Relaxed structures from a DFT study of an O vacancy near the interface of Al2O3 on As-terminated In0.5Ga0.5As(001)

They can include metastable forms and reference structures, such as a clean host or a free molecule. Learned potentials proposed many of the starting structures, and made any amorphous part.

A reaction's end (Al58As56Ga24H6In24O80), relaxed in r2SCAN:
248
Lattice="11.849 0 0 0 11.7451 0 -0.5169 -0.4714 31.2563" pbc="T T T"
As 0.934 0.726 0.216
As 7.951 2.073 0.247
As 4.132 4.694 0.196
As 8.116 7.727 0.254
As 10.634 4.8 0.395
H 5.238 5.715 0.414
As 0.654 6.471 0.5
As 3.465 9.332 0.624
As 9.598 9.685 0.646
In 11.794 2.729 1.569
In 5.784 8.7 1.56
Ga 2.642 11.442 1.603
Ga 8.517 -0.014 1.749
In 5.712 2.915 1.685
Ga 2.613 5.684 1.902
Ga 8.995 5.91 1.854
In 11.681 8.579 1.893
As 4.098 1.274 3.014
As 10.078 1.358 3.118
As 7.377 4.39 3.115
As 4.174 7.162 3.182
As 7.248 10.147 3.213
As 1.409 4.085 3.302
As 1.387 10.104 3.305
As 10.123 7.251 3.517
Ga 8.678 2.799 4.581
In 5.645 11.631 4.646
Ga 2.837 2.687 4.679
In 5.7 5.685 4.696
Ga 2.797 8.605 4.678
In 11.576 11.582 4.676
In 11.707 5.609 4.782
Ga 8.639 8.714 4.773
As 1.413 1.254 6.133
As 7.314 1.324 6.084
As 4.117 10.112 6.148
As 4.158 4.163 6.168
As 10.013 4.19 6.166
As 1.445 7.147 6.172
As 7.274 7.188 6.169
As 10.028 10.14 6.21
In 11.662 2.732 7.606
Ga 2.78 5.655 7.606
Ga 8.658 5.706 7.609
In 11.653 8.611 7.624
Ga 2.748 11.54 7.63
Ga 8.655 11.614 7.608
In 5.751 2.726 7.653
In 5.703 8.657 7.655
As 4.133 1.251 9.104
As 10.046 1.283 9.074
As 1.397 4.219 9.076
As 7.314 4.242 9.105
As 4.117 7.124 9.075
As 10.028 7.154 9.09
As 1.395 10.077 9.107
As 7.32 10.136 9.094
Ga 2.765 2.747 10.533
Ga 8.701 2.762 10.527
Ga 2.751 8.561 10.546
In 11.605 5.648 10.551
In 5.682 5.68 10.587
Ga 8.674 8.654 10.56
In 5.736 11.558 10.616
In 11.635 11.558 10.555
As 1.373 1.323 11.993
As 7.352 1.343 12.033
As 1.349 7.108 12.008
As 7.286 7.17 12.013
As 4.159 9.99 11.997
As 10.057 10.107 12.047
As 4.114 4.171 12.066
As 10.051 4.15 12.05
Ga 2.774 11.526 13.311
Ga 8.631 5.648 13.41
Ga 8.739 -0.091 13.497
Ga 2.656 5.599 13.479
In -0.206 8.598 13.506
In -0.191 2.725 13.593
In 5.78 2.77 13.577
In 5.732 8.583 13.601
As 4.117 1.173 14.806
As 1.403 10.191 14.824
As 3.98 7.054 14.928
As 9.953 7.081 14.86
As 7.391 10.2 14.916
As 10.12 1.268 15.146
As 1.355 4.184 15.132
As 7.315 4.343 15.072
Ga 8.76 8.69 16.324
Ga 2.822 8.795 16.274
Ga 2.703 2.431 16.4
In 5.599 11.464 16.399
Ga 8.742 2.875 16.492
In 5.46 5.616 16.549
In 11.502 5.729 16.475
In -0.118 11.439 16.637
As 6.559 7.845 17.549
As 0.725 7.914 17.506
H 8.415 0.238 17.746
As 4.47 3.432 17.729
As 2.09 0.507 17.807
As 7.324 1.29 17.776
As 10.605 9.39 17.938
As 4.624 9.508 17.877
H 7.204 3.872 18.314
As 9.956 4.541 18.256
H 6.947 4.387 18.804
H 1.05 7.614 18.955
Al 3.016 4.013 19.439
O 9.659 -0.179 19.733
O 1.422 4.73 19.752
Al -0.163 3.83 19.86
Al 6.931 7.998 19.93
O 0.015 2.04 19.961
Al 8.409 5.748 19.971
Al 1.573 1.112 20.08
O 6.96 9.75 20.12
Al 7.484 1.797 20.199
O 4.56 0.415 20.302
O 8.691 7.534 20.429
Al 10.429 1.124 20.499
O 9.148 2.396 20.517
O 3.872 5.229 20.519
Al 8.377 10.755 20.507
O 2.748 2.546 20.637
Al 4.508 2.034 20.733
O 6.114 2.845 20.701
Al 5.677 10.924 20.671
Al 5.601 5.779 20.773
O 7.18 0.24 21.012
Al 2.179 5.902 21.034
O 5.521 7.562 21.059
O 1.143 -0.052 21.292
O 2.674 7.583 21.397
O 11.151 3.942 21.588
O 8.724 5.014 21.593
O 0.427 6.45 21.586
Al 9.851 8.286 21.652
O -0.296 8.942 21.835
O 9.137 9.917 21.866
Al 9.345 3.392 22.012
Al 4.191 8.355 21.994
O 4.782 10.081 22.014
O 10.509 0.797 22.276
O 6.243 5.192 22.405
Al 1.107 7.912 22.374
Al 0.66 10.456 22.366
O 4.424 2.705 22.482
Al 6.185 3.391 22.454
O 2.02 4.819 22.489
O 7.805 2.613 22.642
Al 0.215 5.053 22.618
Al 2.728 3.247 22.74
Al 7.925 5.958 22.917
O 9.316 7.204 22.985
O 1.946 9.456 23.027
Al 9.747 10.896 23.212
Al 11.421 1.899 23.336
O 1.249 2.48 23.304
Al 4.813 11.02 23.584
O 5.904 0.789 23.736
O 10.112 3.057 23.672
O 4.134 7.767 23.701
O 11.42 10.775 23.813
O 8.487 0.069 24.007
Al 7.486 1.527 24.001
O 3.548 0.555 24.111
O 1.263 7.344 24.073
O 7.113 7.129 24.213
O 6.122 3.192 24.305
O -0.381 5.22 24.308
Al 4.651 1.981 24.426
O 8.323 4.91 24.385
O 6.156 10.056 24.373
Al 2.604 8.613 24.548
O 9.078 9.485 24.519
O 3.241 3.335 24.611
Al 8.835 7.762 24.617
Al 5.419 7.225 24.774
O 3.788 10.009 24.843
Al 9.974 4.351 24.898
O -0.021 1.44 25.01
Al 7.738 10.493 24.962
Al 6.696 4.655 25.108
Al 1.54 2.428 25.206
O 5.14 5.521 25.265
Al 0.842 6.131 25.307
Al -0.118 -0.25 25.394
Al 3.035 -0.261 25.665
O 7.911 1.7 25.801
Al 3.625 4.651 25.802
O 2.498 5.933 25.929
O 1.371 10.771 25.922
O 9.594 7.002 25.951
Al 5.34 9.883 25.991
O 0.995 3.716 26.239
O 2.471 1.336 26.278
O 4.957 1.997 26.254
O 5.346 8.125 26.309
O 2.261 8.47 26.309
O 9.874 3.495 26.442
O 10.331 0.068 26.478
Al 9.544 1.701 26.589
O 7.134 10.285 26.598
Al 6.57 2.351 26.767
O 6.831 4.115 26.753
O 0.322 6.743 26.894
O 4.429 11.141 26.877
Al 10.61 7.575 27.24
O 11.164 9.276 27.259
Al 1.159 9.583 27.33
O 3.533 3.884 27.443
Al 3.518 2.064 27.531
Al 2.168 7.012 27.466
Al 1.119 3.681 27.975
Al 5.226 7.644 28.041
Al 10.646 10.85 27.987
O 3.854 6.551 28.243
Al 9.709 3.733 28.3
Al 6.772 4.87 28.346
Al 7.712 10.04 28.262
O 6.915 2.047 28.433
O 9.395 1.957 28.361
O 6.609 6.606 28.413
O 8.426 8.485 28.373
O 0.49 11.157 28.361
O 1.87 2.156 28.617
O 1.792 8.471 28.649
Al 4.768 11.243 28.644
O 11.37 4.126 28.682
O 1.701 5.319 28.695
O 9.071 11.137 28.723
O 8.482 4.938 28.754
O 10.366 6.779 28.83
O 4.722 9.182 28.778
O 4.471 1.363 28.895
Al 3.635 4.915 28.971
O 6.564 11.194 29.01
Al 8.459 6.877 29.092
Al 8.018 0.828 29.207
O 5.441 4.125 29.219
O 2.996 11.06 29.191
Al 1.571 0.481 29.348
Al -0.063 5.753 29.345
Al 3.078 9.294 29.581
Al 5.681 2.379 29.706
H 9.512 9.422 30.475

A reaction's end (Al58As56Ga24H6In24O80), relaxed in r2SCAN:
248
Lattice="11.849 0 0 0 11.7451 0 -0.5169 -0.4714 31.2563" pbc="T T T"
As 0.935 0.729 0.211
As 7.947 2.072 0.246
As 4.129 4.691 0.193
As 8.114 7.723 0.253
As 10.634 4.802 0.392
H 5.235 5.713 0.405
As 0.655 6.472 0.496
As 3.468 9.336 0.622
As 9.596 9.682 0.643
In 11.793 2.731 1.564
In 5.785 8.698 1.557
Ga 2.643 11.446 1.599
Ga 8.515 -0.014 1.745
In 5.711 2.918 1.684
Ga 2.612 5.684 1.899
Ga 8.995 5.912 1.852
In 11.681 8.581 1.889
As 4.097 1.276 3.011
As 10.076 1.36 3.112
As 7.377 4.393 3.113
As 4.174 7.164 3.178
As 7.247 10.149 3.21
As 1.408 4.087 3.297
As 1.387 10.108 3.299
As 10.124 7.252 3.514
Ga 8.678 2.802 4.577
In 5.645 11.634 4.642
Ga 2.836 2.691 4.675
In 5.701 5.689 4.693
Ga 2.797 8.609 4.673
In 11.576 11.587 4.67
In 11.708 5.612 4.779
Ga 8.64 8.718 4.768
As 1.411 1.259 6.129
As 7.313 1.329 6.08
As 4.117 10.117 6.144
As 4.157 4.167 6.163
As 10.012 4.194 6.161
As 1.445 7.152 6.166
As 7.274 7.194 6.165
As 10.028 10.145 6.203
In 5.75 2.731 7.648
In 11.661 2.738 7.601
Ga 2.781 5.661 7.6
Ga 8.659 5.713 7.603
In 11.653 8.618 7.618
Ga 2.747 11.546 7.626
Ga 8.656 11.62 7.601
In 5.704 8.664 7.65
As 4.13 1.259 9.101
As 10.046 1.289 9.069
As 1.396 4.228 9.069
As 7.313 4.25 9.097
As 4.118 7.13 9.068
As 10.029 7.163 9.086
As 1.396 10.084 9.101
As 7.321 10.145 9.087
Ga 2.762 2.758 10.528
Ga 8.7 2.771 10.517
In 11.609 5.661 10.546
Ga 2.752 8.568 10.539
In 11.637 11.566 10.549
In 5.686 5.689 10.58
Ga 8.676 8.666 10.554
In 5.736 11.565 10.61
As 1.372 1.333 11.988
As 7.349 1.357 12.024
As 10.049 4.162 12.038
As 1.353 7.12 12.007
As 7.287 7.185 12.006
As 4.164 9.992 11.989
As 10.062 10.116 12.044
As 4.109 4.189 12.057
Ga 2.778 11.531 13.295
Ga 8.638 5.666 13.396
Ga 8.737 -0.077 13.481
Ga 2.664 5.62 13.485
In -0.2 8.608 13.508
In -0.192 2.744 13.584
In 5.768 2.784 13.562
In 5.729 8.584 13.605
As 4.119 1.175 14.792
As 1.417 10.204 14.818
As 9.961 7.083 14.861
As 7.395 10.212 14.9
As 7.28 4.389 15.049
As 3.994 7.058 14.953
As 10.108 1.292 15.134
As 1.372 4.184 15.118
Ga 8.769 8.709 16.307
Ga 2.839 8.814 16.284
Ga 2.727 2.433 16.398
Ga 8.646 2.873 16.417
In 5.606 11.474 16.384
In 11.545 5.743 16.459
In 5.46 5.623 16.622
In -0.115 11.462 16.613
As 0.739 7.938 17.5
As 6.577 7.875 17.536
H 8.41 0.297 17.737
As 2.087 0.51 17.799
As 7.298 1.33 17.765
As 4.448 3.439 17.756
As 10.618 9.418 17.908
As 4.667 9.525 17.891
As 9.997 4.516 18.224
H 1.05 7.635 18.953
H 5.873 5.04 19.405
Al 2.954 3.974 19.471
O 9.653 -0.21 19.739
H 7.321 6.151 19.747
O 1.354 4.697 19.757
Al -0.189 3.774 19.853
Al 7.067 7.91 19.9
O -0.004 1.997 19.964
Al 8.906 5.878 19.978
Al 1.56 1.076 20.079
Al 7.473 1.759 20.184
O 7.004 9.655 20.166
O 4.519 0.34 20.346
O 8.951 7.638 20.404
Al 10.41 1.096 20.509
O 9.134 2.372 20.515
Al 8.386 10.708 20.524
O 3.69 5.151 20.646
Al 5.669 10.841 20.623
O 2.716 2.501 20.653
O 6.089 2.743 20.717
Al 5.397 5.664 20.747
Al 4.478 1.964 20.76
O 7.163 0.185 20.956
O 5.572 7.444 20.991
Al 2.078 5.871 21.064
O 1.144 -0.07 21.305
O 2.67 7.543 21.413
O 11.127 3.924 21.577
O 8.777 5.049 21.571
O 0.369 6.471 21.607
Al 9.924 8.339 21.731
O -0.25 8.971 21.881
O 9.169 9.945 21.913
Al 9.334 3.386 22.001
Al 4.247 8.27 21.959
O 4.814 9.997 22
O 10.494 0.802 22.294
O 6.269 5.153 22.296
Al 6.176 3.358 22.428
Al 1.131 7.915 22.401
Al 0.698 10.465 22.414
O 4.392 2.695 22.486
O 1.909 4.787 22.531
O 7.811 2.612 22.641
Al 0.131 5.062 22.63
Al 2.689 3.237 22.732
Al 7.912 5.952 22.892
O 9.311 7.21 22.992
O 1.965 9.448 23.064
Al 9.772 10.947 23.226
O 1.25 2.406 23.322
Al 11.405 1.895 23.366
Al 4.827 10.984 23.559
O 5.905 0.781 23.701
O 10.107 3.071 23.67
O 4.156 7.732 23.684
O 11.44 10.813 23.838
O 8.491 0.073 24.028
Al 7.478 1.524 24
O 3.558 0.519 24.097
O 1.281 7.317 24.084
O 7.104 7.118 24.185
O 6.111 3.183 24.281
O 11.427 5.235 24.324
Al 4.639 1.965 24.4
O 8.301 4.901 24.364
O 6.175 10.054 24.373
O 9.093 9.474 24.55
O 3.227 3.329 24.605
Al 8.824 7.753 24.625
Al 2.629 8.586 24.554
Al 5.425 7.209 24.776
O 3.81 9.981 24.845
Al 9.946 4.357 24.906
Al 7.754 10.486 24.974
O -0.067 1.471 25.063
Al 6.689 4.629 25.104
Al 1.533 2.429 25.208
O 5.143 5.504 25.251
Al 0.852 6.092 25.312
Al -0.111 -0.232 25.429
Al 3.045 -0.279 25.655
O 7.908 1.704 25.798
Al 3.627 4.636 25.796
O 2.515 5.931 25.934
O 1.378 10.77 25.932
O 9.571 6.977 25.96
Al 5.351 9.877 25.988
O 4.955 1.988 26.236
O 1.001 3.742 26.225
O 2.471 1.327 26.259
O 5.358 8.114 26.306
O 2.268 8.464 26.314
O 9.861 3.497 26.445
O 10.315 0.048 26.49
Al 9.549 1.696 26.584
O 7.134 10.284 26.605
Al 6.564 2.336 26.768
O 6.824 4.101 26.751
O 0.325 6.726 26.89
O 4.433 11.136 26.872
Al 10.612 7.556 27.23
O 11.164 9.258 27.262
Al 1.158 9.572 27.33
O 3.533 3.873 27.439
Al 3.516 2.052 27.517
Al 2.172 7.004 27.467
Al 1.12 3.682 27.967
Al 5.23 7.636 28.04
Al 10.634 10.828 27.994
O 3.858 6.544 28.245
Al 9.707 3.726 28.301
Al 6.77 4.859 28.344
Al 7.703 10.036 28.273
O 6.911 2.038 28.434
O 9.394 1.95 28.359
O 6.609 6.594 28.411
O 8.413 8.481 28.383
O 0.479 11.147 28.36
O 1.861 2.147 28.595
Al 4.764 11.236 28.639
O 11.371 4.121 28.674
O 1.703 5.313 28.692
O 1.789 8.46 28.651
O 9.065 11.127 28.737
O 8.478 4.928 28.756
O 10.362 6.769 28.825
O 4.721 9.175 28.773
O 4.464 1.357 28.885
Al 3.637 4.906 28.968
O 6.556 11.191 29.016
Al 8.456 6.869 29.089
Al 8.019 0.825 29.209
O 5.437 4.115 29.216
O 2.99 11.052 29.18
Al 1.564 0.474 29.338
Al -0.064 5.748 29.341
Al 3.076 9.288 29.577
Al 5.674 2.369 29.704
H 9.512 9.415 30.473

A reaction's end (Al58As56Ga24H6In24O80), relaxed in HSE06:
248
Lattice="11.849 0 0 0 11.7451 0 -0.5169 -0.4714 31.2563" pbc="T T T"
As 0.933 0.726 0.218
As 7.958 2.078 0.248
As 4.148 4.702 0.195
As 8.117 7.731 0.269
As 10.639 4.796 0.39
H 5.249 5.727 0.415
As 0.645 6.467 0.497
As 3.457 9.318 0.629
As 9.594 9.677 0.656
In 11.797 2.73 1.567
In 5.782 8.706 1.557
Ga 2.647 11.443 1.6
In 5.708 2.914 1.679
Ga 8.518 -0.014 1.75
Ga 2.615 5.689 1.891
Ga 8.997 5.903 1.852
In 11.681 8.576 1.888
As 4.104 1.274 3.013
As 10.084 1.359 3.114
As 7.372 4.382 3.109
As 4.18 7.164 3.174
As 7.244 10.148 3.209
As 1.407 4.091 3.294
As 1.385 10.102 3.297
As 10.129 7.247 3.511
Ga 8.68 2.797 4.58
In 5.646 11.63 4.645
Ga 2.835 2.689 4.675
In 5.701 5.685 4.688
Ga 2.797 8.605 4.673
In 11.579 11.58 4.669
In 11.709 5.61 4.779
Ga 8.639 8.713 4.768
As 1.407 1.254 6.129
As 7.311 1.323 6.083
As 4.12 10.112 6.145
As 4.163 4.166 6.162
As 10.018 4.191 6.163
As 1.441 7.148 6.17
As 7.27 7.186 6.164
As 10.034 10.14 6.204
In 5.751 2.73 7.648
In 11.662 2.732 7.603
Ga 2.78 5.657 7.605
Ga 8.66 5.707 7.607
In 11.653 8.614 7.62
In 5.704 8.657 7.65
Ga 2.748 11.543 7.629
Ga 8.657 11.613 7.607
As 4.138 1.256 9.102
As 10.052 1.284 9.074
As 1.393 4.22 9.075
As 7.31 4.243 9.104
As 4.122 7.128 9.073
As 10.034 7.156 9.089
As 1.391 10.079 9.106
As 7.317 10.134 9.092
Ga 2.766 2.751 10.534
Ga 8.701 2.763 10.527
Ga 2.752 8.565 10.546
In 5.683 5.682 10.585
In 11.608 5.652 10.55
Ga 8.676 8.654 10.561
In 5.738 11.561 10.61
In 11.636 11.56 10.556
As 1.371 1.326 11.994
As 7.348 1.343 12.034
As 10.057 4.155 12.05
As 1.347 7.112 12.011
As 7.282 7.17 12.013
As 4.166 9.996 11.994
As 10.062 10.108 12.048
As 4.119 4.176 12.068
Ga 2.779 11.532 13.312
Ga 8.628 5.646 13.413
Ga 8.741 -0.091 13.498
Ga 2.659 5.605 13.485
In -0.203 8.601 13.508
In -0.189 2.731 13.592
In 5.781 2.773 13.576
In 5.733 8.588 13.597
As 4.124 1.181 14.811
As 1.406 10.193 14.824
As 3.988 7.068 14.931
As 9.953 7.086 14.86
As 7.38 10.203 14.916
As 10.128 1.27 15.143
As 1.348 4.193 15.136
As 7.31 4.34 15.078
Ga 8.76 8.701 16.319
Ga 2.823 8.802 16.282
Ga 2.702 2.441 16.398
In 5.599 11.474 16.404
Ga 8.738 2.864 16.495
In 5.466 5.636 16.548
In 11.492 5.737 16.477
In -0.105 11.449 16.625
As 0.709 7.927 17.494
As 6.553 7.862 17.553
H 8.412 0.206 17.745
As 4.478 3.452 17.73
As 2.103 0.507 17.803
As 7.338 1.274 17.778
As 10.609 9.409 17.92
As 4.638 9.515 17.877
As 9.957 4.536 18.265
H 7.465 4.115 18.428
H 6.724 3.971 18.481
H 1.03 7.625 18.942
Al 3.024 4.009 19.457
O 9.654 -0.174 19.745
O 1.43 4.722 19.767
Al -0.157 3.824 19.876
Al 6.927 8 19.939
O 0.017 2.035 19.967
Al 8.385 5.746 19.99
Al 1.571 1.1 20.082
O 6.96 9.751 20.134
Al 7.489 1.792 20.201
O 4.559 0.407 20.312
O 8.686 7.534 20.436
Al 10.43 1.123 20.512
O 9.149 2.396 20.527
O 3.879 5.225 20.532
Al 8.375 10.76 20.516
O 2.76 2.537 20.645
O 6.115 2.837 20.708
Al 5.677 10.92 20.679
Al 4.513 2.021 20.751
Al 5.613 5.775 20.777
O 7.175 0.238 21.015
Al 2.188 5.895 21.05
O 5.518 7.558 21.066
O 1.126 -0.067 21.287
O 2.676 7.578 21.407
O 11.16 3.933 21.602
O 8.73 5.01 21.605
O 0.44 6.435 21.599
Al 9.835 8.287 21.663
O -0.306 8.925 21.844
O 9.14 9.923 21.872
Al 9.348 3.388 22.021
Al 4.192 8.351 22.002
O 4.781 10.079 22.024
O 10.512 0.8 22.287
O 6.249 5.184 22.416
Al 1.107 7.904 22.378
Al 0.644 10.445 22.365
O 4.431 2.697 22.493
Al 6.191 3.385 22.461
O 2.032 4.811 22.5
Al 0.229 5.04 22.632
O 7.808 2.607 22.651
Al 2.738 3.243 22.749
Al 7.926 5.947 22.926
O 9.293 7.208 22.991
O 1.932 9.45 23.028
Al 9.738 10.891 23.227
Al 11.43 1.902 23.335
O 1.256 2.484 23.307
Al 4.811 11.017 23.595
O 10.118 3.054 23.677
O 4.132 7.77 23.709
O 5.907 0.784 23.753
O 11.411 10.769 23.819
O 8.481 0.066 24.021
Al 7.484 1.528 24.013
O 3.555 0.552 24.12
O 1.265 7.34 24.077
O 7.104 7.104 24.238
O 6.129 3.188 24.313
O -0.374 5.215 24.32
Al 4.655 1.977 24.438
O 8.33 4.906 24.394
O 6.145 10.05 24.384
Al 2.597 8.613 24.548
O 9.057 9.482 24.517
O 3.246 3.33 24.615
Al 8.821 7.759 24.625
Al 5.407 7.218 24.784
O 3.78 10.007 24.849
Al 9.979 4.342 24.902
O -0.003 1.434 25
Al 7.724 10.492 24.966
Al 6.692 4.666 25.102
Al 1.549 2.422 25.207
O 5.126 5.514 25.266
Al 0.84 6.141 25.316
Al -0.113 -0.247 25.394
Al 3.037 -0.262 25.672
O 7.912 1.703 25.809
Al 3.613 4.645 25.809
O 2.491 5.932 25.939
O 1.371 10.773 25.929
O 9.598 7.023 25.956
Al 5.334 9.876 25.999
O 1.01 3.705 26.244
O 2.478 1.333 26.282
O 4.958 2.002 26.262
O 5.337 8.119 26.317
O 2.246 8.469 26.305
O 9.877 3.492 26.448
O 10.347 0.086 26.485
Al 9.538 1.706 26.602
O 7.127 10.275 26.601
Al 6.57 2.367 26.763
O 6.828 4.128 26.751
O 0.32 6.746 26.906
O 4.428 11.137 26.88
Al 10.609 7.583 27.248
O 11.163 9.283 27.268
Al 1.155 9.584 27.332
O 3.529 3.883 27.45
Al 3.518 2.064 27.535
Al 2.169 7.018 27.467
Al 1.129 3.678 27.977
Al 5.223 7.643 28.05
Al 10.652 10.86 27.989
O 3.849 6.553 28.25
Al 9.71 3.738 28.308
Al 6.772 4.875 28.347
Al 7.713 10.043 28.262
O 9.391 1.964 28.369
O 6.916 2.053 28.428
O 6.605 6.609 28.425
O 8.422 8.49 28.39
O 0.495 11.154 28.369
O 1.876 2.153 28.621
O 1.802 8.479 28.645
Al 4.772 11.246 28.644
O -0.475 4.126 28.676
O 1.702 5.313 28.703
O 9.071 11.143 28.713
O 8.48 4.943 28.754
O 10.363 6.779 28.831
O 4.726 9.182 28.783
O 4.475 1.363 28.895
Al 3.631 4.915 28.973
O 6.567 11.199 29.008
Al 8.456 6.882 29.1
Al 8.014 0.831 29.202
O 5.443 4.125 29.218
O 3.007 11.063 29.202
Al -0.064 5.752 29.337
Al 1.578 0.479 29.353
Al 3.083 9.298 29.584
Al 5.685 2.382 29.699
H 9.494 9.423 30.484

A reaction's end (Al58As56Ga24H6In24O80), relaxed in HSE06:
248
Lattice="11.849 0 0 0 11.7451 0 -0.5169 -0.4714 31.2563" pbc="T T T"
As 0.939 0.735 0.239
As 7.948 2.091 0.223
As 4.158 4.716 0.192
As 8.129 7.746 0.279
As 10.668 4.83 0.395
H 5.26 5.747 0.38
As 0.672 6.5 0.488
As 3.481 9.345 0.643
As 9.614 9.694 0.648
In -0.025 2.76 1.57
In 5.809 8.728 1.562
Ga 2.674 11.471 1.608
Ga 8.541 0.009 1.743
In 5.734 2.941 1.678
Ga 2.641 5.719 1.89
Ga 9.025 5.927 1.862
In 11.71 8.606 1.884
As 4.139 1.3 3.018
As 10.11 1.383 3.109
As 7.404 4.405 3.112
As 4.215 7.186 3.176
As 7.279 10.171 3.211
As 1.442 4.117 3.295
As 1.416 10.125 3.302
As 10.167 7.274 3.513
Ga 8.717 2.823 4.584
In 5.689 11.659 4.648
Ga 2.875 2.719 4.68
In 5.743 5.715 4.694
Ga 2.837 8.631 4.676
In 11.614 11.611 4.67
In 11.752 5.641 4.781
Ga 8.682 8.742 4.774
As 1.452 1.28 6.131
As 7.357 1.349 6.09
As 4.168 10.137 6.146
As 4.211 4.191 6.169
As 10.068 4.215 6.163
As 1.489 7.172 6.176
As 7.32 7.211 6.17
As 10.081 10.166 6.211
Ga 8.71 -0.102 7.615
In 11.715 2.763 7.608
Ga 2.836 5.686 7.614
Ga 8.719 5.734 7.611
In 11.708 8.643 7.628
Ga 2.801 11.57 7.631
In 5.805 2.758 7.657
In 5.758 8.689 7.654
As 4.197 1.276 9.109
As 10.113 1.311 9.083
As 1.451 4.246 9.081
As 7.38 4.264 9.107
As 4.185 7.156 9.082
As 10.096 7.181 9.098
As 1.454 10.104 9.111
As 7.374 10.162 9.099
Ga 2.833 2.779 10.537
Ga 8.771 2.791 10.543
In -0.145 -0.158 10.56
In 5.802 -0.157 10.626
In -0.174 5.68 10.563
In 5.767 5.716 10.581
Ga 2.82 8.598 10.558
Ga 8.742 8.688 10.568
As 1.44 1.352 11.999
As 7.419 1.366 12.049
As 1.424 7.138 12.02
As 7.357 7.205 12.023
As 4.238 10.021 12.02
As 4.211 4.202 12.052
As 10.128 4.183 12.069
As 10.133 10.138 12.056
Ga 2.848 -0.178 13.326
Ga 8.708 5.692 13.427
Ga 8.821 -0.059 13.518
Ga 2.773 5.637 13.468
In -0.135 8.626 13.514
In -0.114 2.749 13.608
In 5.859 2.81 13.585
In 5.807 8.604 13.624
As 4.21 1.21 14.825
As 1.478 10.217 14.831
As 10.054 7.098 14.893
As 7.479 10.21 14.935
As 4.086 7.065 14.968
As 1.501 4.195 15.091
As 7.381 4.388 15.083
As 10.184 1.315 15.169
Ga 2.912 8.829 16.276
In 5.705 -0.239 16.395
Ga 2.831 2.477 16.436
In -0.137 5.757 16.419
Ga 8.861 8.716 16.358
Ga 8.823 2.964 16.521
In 5.584 5.649 16.624
In -0.038 11.479 16.625
As 0.824 7.958 17.5
As 6.621 7.9 17.581
H 8.474 0.349 17.765
As 2.163 0.533 17.809
As 7.369 1.388 17.753
As 4.56 3.488 17.842
As 4.714 9.562 17.877
As 10.713 9.42 17.96
As 10.222 4.499 18.144
H 1.16 7.627 18.939
H 7.513 4.87 19.027
Al 2.968 3.994 19.472
O 9.588 -0.264 19.748
O 1.371 4.686 19.781
Al 8.68 5.586 19.829
Al -0.152 3.701 19.862
H 6.394 6.081 19.862
O -0.005 1.919 19.984
Al 6.777 7.924 19.997
Al 1.575 1.031 20.096
Al 7.448 1.791 20.169
O 6.874 9.677 20.221
O 4.482 0.411 20.291
O 8.562 7.37 20.429
Al 10.386 1.03 20.503
O 9.133 2.327 20.513
Al 8.283 10.713 20.527
O 3.725 5.212 20.617
Al 4.481 2.029 20.718
O 2.703 2.527 20.676
O 6.088 2.821 20.706
Al 5.579 10.897 20.656
O 7.096 0.22 20.952
Al 5.29 5.898 21.006
Al 2.039 5.864 21.069
O 5.344 7.648 21.22
O 1.133 -0.144 21.291
O 2.542 7.541 21.428
O 8.706 4.948 21.539
O 11.121 3.85 21.577
O 0.308 6.386 21.637
Al 9.754 8.22 21.631
O 11.465 8.885 21.859
O 9.065 9.852 21.863
Al 9.315 3.327 21.995
O 4.649 10.137 22.038
Al 3.975 8.448 22.079
O 10.487 0.709 22.278
Al 6.158 3.359 22.442
O 6.216 5.176 22.376
Al 0.996 7.849 22.421
Al 0.598 10.396 22.368
O 4.392 2.7 22.479
O 1.933 4.779 22.524
O 7.773 2.574 22.639
Al 0.139 4.963 22.644
Al 2.679 3.209 22.709
Al 7.915 5.891 22.862
O 9.226 7.167 22.978
O 1.905 9.395 23.017
Al 9.691 10.803 23.229
Al 11.393 1.833 23.317
O 1.211 2.434 23.289
Al 4.752 11.036 23.606
O 10.084 2.993 23.655
O 4.021 7.756 23.75
O 5.864 0.787 23.757
O 11.369 10.704 23.833
O 8.437 0.016 24.001
Al 7.459 1.492 23.998
O 3.51 0.56 24.134
O 1.157 7.338 24.126
O 6.086 3.21 24.293
O 8.304 4.865 24.339
O 11.403 5.173 24.326
O 7.036 7.016 24.259
Al 4.613 1.994 24.427
O 6.078 10.036 24.374
O 8.985 9.426 24.502
O 3.186 3.316 24.599
Al 8.751 7.7 24.624
Al 2.518 8.593 24.593
Al 5.329 7.204 24.786
Al 9.925 4.279 24.88
O 3.713 10.002 24.857
O -0.038 1.393 24.99
Al 7.665 10.455 24.954
Al 6.649 4.705 25.067
Al 1.507 2.401 25.191
O 5.051 5.501 25.253
Al 0.767 6.092 25.339
Al -0.158 -0.283 25.397
Al 2.989 -0.265 25.681
O 7.874 1.687 25.786
Al 3.548 4.629 25.797
O 2.431 5.921 25.943
O 1.329 10.753 25.944
O 9.54 7.002 25.965
Al 5.275 9.865 25.997
O 0.962 3.696 26.224
O 2.429 1.326 26.289
O 4.915 2.022 26.251
O 5.288 8.108 26.315
O 2.197 8.454 26.343
O 9.832 3.459 26.435
O 10.299 0.059 26.48
Al 9.493 1.678 26.597
O 7.076 10.253 26.591
Al 6.535 2.385 26.727
O 6.807 4.149 26.714
O 0.26 6.719 26.927
O 4.391 11.142 26.874
Al 10.552 7.571 27.254
O 11.12 9.268 27.275
O 3.467 3.875 27.445
Al 1.111 9.572 27.363
Al 3.479 2.058 27.532
Al 2.114 6.994 27.487
Al 1.095 3.672 27.963
Al 5.181 7.633 28.049
Al 10.604 10.844 27.991
Al 9.671 3.722 28.293
Al 6.741 4.873 28.323
O 3.81 6.543 28.25
Al 7.666 10.031 28.254
O 9.354 1.947 28.362
O 6.879 2.049 28.391
O 6.568 6.605 28.429
O 8.386 8.482 28.384
O 0.443 11.144 28.382
O 1.833 2.147 28.618
Al 4.73 11.242 28.637
O 11.335 4.118 28.657
O 8.443 4.926 28.749
O 1.663 5.306 28.698
O 1.754 8.463 28.676
O 9.022 11.133 28.705
O 10.314 6.772 28.842
O 4.687 9.177 28.773
O 4.436 1.358 28.891
Al 3.598 4.904 28.967
O 6.525 11.194 28.998
Al 8.419 6.877 29.107
Al 7.968 0.825 29.183
O 5.409 4.115 29.182
O 2.962 11.053 29.185
Al -0.11 5.741 29.334
Al 1.538 0.475 29.352
Al 3.049 9.291 29.589
Al 5.659 2.378 29.674
H 9.51 9.427 30.472
